Relaxed crystal structures

WGa (Fd-3m), relaxed in r2SCAN:
{"group": "Fd-3m", "origin": 2, "cell": {"a": 6.247}, "sites": [["W", "8a", 0.125, 0.125, 0.125], ["Ga", "8b", 0.375, 0.375, 0.375]]}

WGa (P4/nmm), relaxed in r2SCAN:
{"group": "P4/nmm", "origin": 2, "cell": {"a": 3.298, "c": 5.647}, "sites": [["W", "2c", 0.25, 0.25, 0.1184], ["Ga", "2c", 0.25, 0.25, 0.6194]]}

WGa (Cmce), relaxed in r2SCAN:
{"group": "Cmce", "cell": {"a": 4.512, "b": 136.169, "c": 4.511}, "sites": [["Ga", "8f", 0, 0.0087, 0.0864], ["Ga", "8f", 0, 0.0191, 0.5863], ["Ga", "8f", 0, 0.0364, 0.413], ["Ga", "8f", 0, 0.0468, 0.9132], ["Ga", "8f", 0, 0.0642, 0.0876], ["Ga", "8f", 0, 0.0745, 0.5872], ["Ga", "8f", 0, 0.0918, 0.4087], ["Ga", "8f", 0, 0.1019, 0.9099], ["Ga", "8f", 0, 0.1195, 0.0453], ["Ga", "8f", 0, 0.13, 0.5159], ["W", "8f", 0, 0.1406, 0.0026], ["W", "8f", 0, 0.1515, 0.5001], ["W", "8f", 0, 0.1633, -0.0003], ["W", "8f", 0, 0.1747, 0.5], ["W", "8f", 0, 0.1864, 0], ["W", "8f", 0, 0.1979, 0.5], ["W", "8f", 0, 0.2095, 0], ["W", "8f", 0, 0.2211, 0.5], ["W", "8f", 0, 0.2326, 0], ["W", "8f", 0, 0.2442, 0.5]]}

W5Ga (P4/nmm), no spin, relaxed in r2SCAN:
{"group": "P4/nmm", "origin": 2, "cell": {"a": 3.19, "c": 18.488}, "sites": [["W", "2c", 0.25, 0.25, 0.0425], ["W", "2c", 0.25, 0.25, 0.8716], ["W", "2c", 0.25, 0.25, 0.2126], ["W", "2c", 0.25, 0.25, 0.7006], ["W", "2c", 0.25, 0.25, 0.3791], ["Ga", "2c", 0.25, 0.25, 0.539]]}

WGa (I4/mmm), relaxed in r2SCAN:
{"group": "I4/mmm", "cell": {"a": 6.187, "c": 69.823}, "sites": [["W", "8h", 0.2503, 0.2503, 0], ["W", "4e", 0, 0, 0.0228], ["W", "4e", 0, 0, 0.4771], ["W", "8g", 0, 0.5, 0.0229], ["W", "16m", 0.2486, 0.2486, 0.0463], ["W", "4e", 0, 0, 0.069], ["W", "4e", 0, 0, 0.4317], ["W", "8g", 0, 0.5, 0.0678], ["Ga", "16m", 0.2623, 0.2623, 0.0913], ["W", "4e", 0, 0, 0.1102], ["Ga", "16m", 0.2474, 0.2474, 0.1303], ["W", "4e", 0, 0, 0.3504], ["Ga", "16m", 0.2509, 0.2509, 0.17], ["W", "4e", 0, 0, 0.1897], ["Ga", "16m", 0.2496, 0.2496, 0.21], ["W", "4e", 0, 0, 0.2701], ["Ga", "8f", 0.25, 0.25, 0.25]]}

WGa (C2/m), relaxed in r2SCAN:
{"group": "C2/m", "cell": {"a": 7.701, "b": 4.504, "c": 80.483, "beta": 91.01}, "sites": [["Ga", "4i", 0.8454, 0, 0.0046], ["Ga", "4i", 0.3485, 0, 0.0233], ["Ga", "4i", 0.6609, 0, 0.0325], ["Ga", "4i", 0.164, 0, 0.0511], ["Ga", "4i", 0.8549, 0, 0.0604], ["Ga", "4i", 0.3585, 0, 0.079], ["Ga", "4i", 0.6709, 0, 0.0882], ["Ga", "4i", 0.1741, 0, 0.1069], ["Ga", "4i", 0.8649, 0, 0.1161], ["Ga", "4i", 0.3689, 0, 0.1347], ["Ga", "4i", 0.6811, 0, 0.144], ["Ga", "4i", 0.1843, 0, 0.1625], ["Ga", "4i", 0.8749, 0, 0.1719], ["Ga", "4i", 0.3766, 0, 0.1903], ["Ga", "4i", 0.6896, 0, 0.1996], ["Ga", "4i", 0.1908, 0, 0.2181], ["Ga", "4i", 0.8777, 0, 0.227], ["Ga", "4i", 0.4107, 0, 0.2449], ["Ga", "4i", 0.7573, 0, 0.2569], ["Ga", "4i", 0.1148, 0, 0.269], ["W", "4i", 0.4569, 0, 0.2778], ["W", "4i", 0.7959, 0, 0.2896], ["W", "4i", 0.1316, 0, 0.3015], ["W", "4i", 0.4671, 0, 0.3121], ["W", "4i", 0.8023, 0, 0.3237], ["W", "4i", 0.1376, 0, 0.335], ["W", "4i", 0.4729, 0, 0.3464], ["W", "4i", 0.8082, 0, 0.3577], ["W", "4i", 0.1436, 0, 0.3692], ["W", "4i", 0.4788, 0, 0.3806], ["W", "4i", 0.8142, 0, 0.392], ["W", "4i", 0.1494, 0, 0.4034], ["W", "4i", 0.4849, 0, 0.4147], ["W", "4i", 0.8201, 0, 0.4261], ["W", "4i", 0.1556, 0, 0.4374], ["W", "4i", 0.4909, 0, 0.4489], ["W", "4i", 0.8262, 0, 0.4602], ["W", "4i", 0.1616, 0, 0.4716], ["W", "4i", 0.4969, 0, 0.4829], ["W", "4i", 0.8323, 0, 0.4943]]}

W2Ga5 (P4/mbm), no spin, relaxed in r2SCAN:
{"group": "P4/mbm", "cell": {"a": 9.074, "c": 2.706}, "sites": [["W", "4h", 0.1794, 0.6794, 0.5], ["Ga", "2d", 0, 0.5, 0], ["Ga", "8i", 0.0583, 0.1993, 0]]}

WGa (C2/m), relaxed in r2SCAN:
{"group": "C2/m", "cell": {"a": 5.617, "b": 8.64, "c": 56.96, "beta": 91.26}, "sites": [["Ga", "2a", 0, 0, 0], ["Ga", "2b", 0, 0.5, 0], ["W", "4i", 0.2581, 0, 0.0366], ["Ga", "8j", 0.0081, 0.25, 0.0366], ["Ga", "4i", 0.0162, 0, 0.0732], ["Ga", "4i", 0.5163, 0, 0.0732], ["W", "4i", 0.7744, 0, 0.1098], ["Ga", "8j", 0.0243, 0.25, 0.1098], ["Ga", "4i", 0.0325, 0, 0.1464], ["Ga", "4i", 0.5327, 0, 0.1464], ["W", "4i", 0.2906, 0, 0.1831], ["Ga", "8j", 0.0405, 0.25, 0.183], ["Ga", "4i", 0.049, 0, 0.2197], ["Ga", "4i", 0.5469, 0, 0.2198], ["W", "4i", 0.8076, 0, 0.2563], ["Ga", "8j", 0.0569, 0.25, 0.256], ["Ga", "4i", 0.074, 0, 0.2935], ["Ga", "4i", 0.5771, 0, 0.2947], ["Ga", "8j", 0.0965, 0.2513, 0.3199], ["W", "4i", 0.3055, 0, 0.3387], ["W", "4i", 0.8062, 0, 0.3405], ["W", "8j", -0.0366, 0.2507, 0.3635], ["W", "4i", 0.1442, 0, 0.3858], ["W", "4i", 0.6422, 0, 0.3858], ["W", "8j", 0.3118, 0.2501, 0.4084], ["W", "4i", -0.0146, 0, 0.4314], ["W", "4i", 0.4857, 0, 0.4314], ["W", "8j", 0.1558, 0.2498, 0.4542], ["W", "4i", 0.3281, 0, 0.4772], ["W", "4i", 0.8278, 0, 0.4772], ["W", "4h", 0, 0.2498, 0.5]]}

WGa (C2/m), relaxed in r2SCAN:
{"group": "C2/m", "cell": {"a": 5.664, "b": 8.58, "c": 51.087, "beta": 90.29}, "sites": [["Ga", "2a", 0, 0, 0], ["Ga", "2b", 0, 0.5, 0], ["W", "4i", 0.2519, 0, 0.0407], ["Ga", "8j", 0.0019, 0.25, 0.0407], ["Ga", "4i", 0.0037, 0, 0.0814], ["Ga", "4i", 0.5038, 0, 0.0814], ["W", "4i", 0.7556, 0, 0.1222], ["Ga", "8j", 0.0056, 0.25, 0.1221], ["Ga", "4i", 0.0075, 0, 0.1628], ["Ga", "4i", 0.5072, 0, 0.1628], ["W", "4i", 0.2594, 0, 0.2036], ["Ga", "8j", 0.0097, 0.2501, 0.2036], ["Ga", "4i", 0.0084, 0, 0.2439], ["Ga", "4i", 0.5145, 0, 0.2439], ["W", "4i", 0.7627, 0, 0.2847], ["Ga", "8j", 0.0145, 0.2495, 0.2859], ["Ga", "4i", 0.0337, 0, 0.3242], ["Ga", "4i", 0.4925, 0, 0.323], ["W", "8j", 0.2535, 0.2564, 0.3475], ["W", "4i", 0.4051, 0, 0.3727], ["W", "4i", 0.9104, 0, 0.3736], ["W", "8j", 0.0819, 0.2506, 0.3982], ["W", "4i", 0.2462, 0, 0.4234], ["W", "4i", 0.7449, 0, 0.4235], ["W", "8j", 0.4144, 0.2502, 0.4491], ["W", "4i", 0.0813, 0, 0.4745], ["W", "4i", 0.5811, 0, 0.4745], ["W", "4f", 0.25, 0.25, 0.5]]}

WGa (C2/m), relaxed in r2SCAN:
{"group": "C2/m", "cell": {"a": 5.596, "b": 8.615, "c": 60.212, "beta": 88.49}, "sites": [["Ga", "2a", 0, 0, 0], ["Ga", "2b", 0, 0.5, 0], ["W", "4i", 0.2402, 0, 0.0347], ["Ga", "8j", 0.9902, 0.25, 0.0346], ["Ga", "4i", 0.9802, 0, 0.0693], ["Ga", "4i", 0.4806, 0, 0.0693], ["W", "4i", 0.7205, 0, 0.1041], ["Ga", "8j", 0.9706, 0.25, 0.1039], ["Ga", "4i", 0.961, 0, 0.1386], ["Ga", "4i", 0.4604, 0, 0.1386], ["W", "4i", 0.201, 0, 0.1735], ["Ga", "8j", 0.9508, 0.25, 0.1731], ["Ga", "4i", 0.9408, 0, 0.2079], ["Ga", "4i", 0.4411, 0, 0.2078], ["W", "4i", 0.6812, 0, 0.2429], ["Ga", "8j", 0.9312, 0.2495, 0.2422], ["Ga", "4i", 0.9239, 0, 0.2771], ["Ga", "4i", 0.4134, 0, 0.2771], ["Ga", "8j", 0.9208, 0.2572, 0.3056], ["W", "4i", 0.1482, 0, 0.314], ["Ga", "4i", 0.6656, 0, 0.3288], ["W", "8j", 0.8737, 0.2547, 0.3491], ["W", "4i", 0.0372, 0, 0.3687], ["W", "4i", 0.5376, 0, 0.3708], ["W", "8j", 0.2014, 0.2495, 0.3916], ["W", "4i", 0.8595, 0, 0.4131], ["W", "4i", 0.3578, 0, 0.4131], ["W", "8j", 0.0197, 0.2499, 0.4349], ["W", "4i", 0.1792, 0, 0.4566], ["W", "4i", 0.6792, 0, 0.4565], ["W", "8j", 0.8399, 0.25, 0.4783], ["W", "2c", 0, 0, 0.5], ["W", "2d", 0, 0.5, 0.5]]}

WGa (Pbcm), relaxed in r2SCAN:
{"group": "Pbcm", "cell": {"a": 70.09, "b": 4.486, "c": 4.473}, "sites": [["Ga", "4d", 0.0102, 0.5843, 0.25], ["Ga", "4d", 0.044, 0.4156, 0.25], ["Ga", "4d", 0.0645, 0.9155, 0.25], ["Ga", "4d", 0.0983, 0.0836, 0.25], ["Ga", "4d", 0.1188, 0.5837, 0.25], ["Ga", "4d", 0.1527, 0.4181, 0.25], ["Ga", "4d", 0.1734, 0.9181, 0.25], ["Ga", "4d", 0.2076, 0.0759, 0.25], ["Ga", "4d", 0.2287, 0.576, 0.25], ["Ga", "4d", 0.264, 0.4981, 0.25], ["W", "4d", 0.2865, -0.0005, 0.25], ["W", "4d", 0.3079, 0.4998, 0.25], ["W", "4d", 0.3307, -0.0001, 0.25], ["W", "4d", 0.353, 0.5, 0.25], ["W", "4d", 0.3757, 0, 0.25], ["W", "4d", 0.3983, 0.5, 0.25], ["W", "4d", 0.4209, 0, 0.25], ["W", "4d", 0.4436, 0.5, 0.25], ["W", "4d", 0.4661, 0, 0.25], ["W", "4d", 0.4888, 0.5, 0.25]]}

WGa (Cmce), relaxed in r2SCAN:
{"group": "Cmce", "cell": {"a": 4.523, "b": 120.51, "c": 4.521}, "sites": [["W", "8f", 0, 0.1393, 0.0044], ["W", "8f", 0, 0.152, 0.5005], ["W", "8f", 0, 0.1653, 0], ["W", "8f", 0, 0.1781, 0.5], ["W", "8f", 0, 0.1912, 0], ["W", "8f", 0, 0.2043, 0.5], ["W", "8f", 0, 0.2174, 1], ["W", "8f", 0, 0.2304, 0.5], ["W", "8f", 0, 0.2435, 0], ["Ga", "8f", 0, 0.0098, 0.9132], ["Ga", "8f", 0, 0.0215, 0.413], ["Ga", "8f", 0, 0.0411, 0.5868], ["Ga", "8f", 0, 0.0528, 0.0869], ["Ga", "8f", 0, 0.0724, 0.9104], ["Ga", "8f", 0, 0.0838, 0.4109], ["Ga", "8f", 0, 0.1036, 0.5484], ["Ga", "8f", 0, 0.1154, 0.0349], ["Ga", "8f", 0, 0.1282, 0.511]]}
